Relaxed structures from a DFT study of the gas-phase insertion BCl3 + SiF2 → BCl2SiClF2

They can include metastable forms and fragments. Learned potentials proposed many of the starting structures.

A free molecule (1 B, 3 Cl, 2 F and 1 Si atoms, singlet), relaxed in ωB97X-D3(BJ):
7
pbc="F F F"
F 1.823 -0.293 0.946
Si 0.409 -0.66 0.329
F -0.402 -1.428 1.455
Cl 0.697 -1.925 -1.229
B -0.564 0.975 -0.301
Cl -2.297 1.025 -0.243
Cl 0.334 2.306 -0.956
